Relaxed structures: Fm-3m PbSe(111) on R-3c Fe2O3(0001)

4 cells of PbSe(111) on 3 of Fe2O3(0001), with [01-1] along [10-10]; the film is strained by −0.5% and −0.5% in the plane and +0.7% along its normal. The learned potential PET-MAD placed the film on the substrate, for up to three pairs of terminations. DFT then relaxed up to 6 Å on each side of the interface, with the rest of the substrate held and the rest of the film rigid, and the same atoms of each slab alone.

The strained slab of Fm-3m PbSe(111) alone (28 Pb and 28 Se atoms), relaxed in r2SCAN+rVV10:
56
Lattice="0 8.6473 0 -7.4888 -4.3237 0 0 0 38.4" pbc="T T F"
Pb -3.035 -0.337 7.075
Pb -6.778 1.823 7.076
Se -0.498 -0.267 8.397
Se -4.241 1.896 8.398
Se -4.206 -2.364 8.516
Se -0.461 4.121 8.516
Pb -5.507 -0.295 10.183
Pb -1.764 6.189 10.183
Pb -1.74 1.906 10.366
Pb -5.485 4.067 10.365
Se -6.736 -2.423 12.025
Se -2.992 4.061 12.026
Se -2.95 -0.189 12.099
Se -6.694 1.972 12.099
Pb -4.222 -2.393 13.847
Pb -0.478 -0.231 13.847
Pb -4.222 1.931 13.847
Pb -0.478 4.093 13.847
Se -5.47 -0.231 15.633
Se -1.726 1.931 15.633
Se -5.47 4.092 15.633
Se -1.726 6.254 15.633
Pb -6.719 -2.393 17.419
Pb -2.974 -0.231 17.419
Pb -6.719 1.931 17.419
Pb -2.974 4.092 17.419
Se -4.222 -2.393 19.205
Se -0.478 -0.231 19.205
Se -4.222 1.931 19.205
Se -0.478 4.093 19.205
Pb -5.47 -0.231 20.991
Pb -1.726 1.931 20.991
Pb -5.47 4.092 20.991
Pb -1.726 6.254 20.991
Se -6.719 -2.393 22.777
Se -2.974 -0.231 22.777
Se -6.719 1.931 22.777
Se -2.974 4.092 22.777
Pb -4.222 -2.393 24.563
Pb -0.478 -0.231 24.563
Pb -4.222 1.931 24.563
Pb -0.478 4.093 24.563
Se -5.496 -0.278 26.308
Se -1.752 6.207 26.308
Se -1.696 1.978 26.387
Se -5.441 4.14 26.387
Pb -6.709 -2.379 28.08
Pb -2.965 4.107 28.08
Pb -2.943 -0.179 28.218
Pb -6.688 1.983 28.218
Se -0.509 -0.285 29.897
Se -4.253 1.877 29.897
Se -4.17 -2.307 30.038
Se -0.426 4.178 30.038
Pb -5.401 -0.111 31.411
Pb -1.656 6.375 31.411
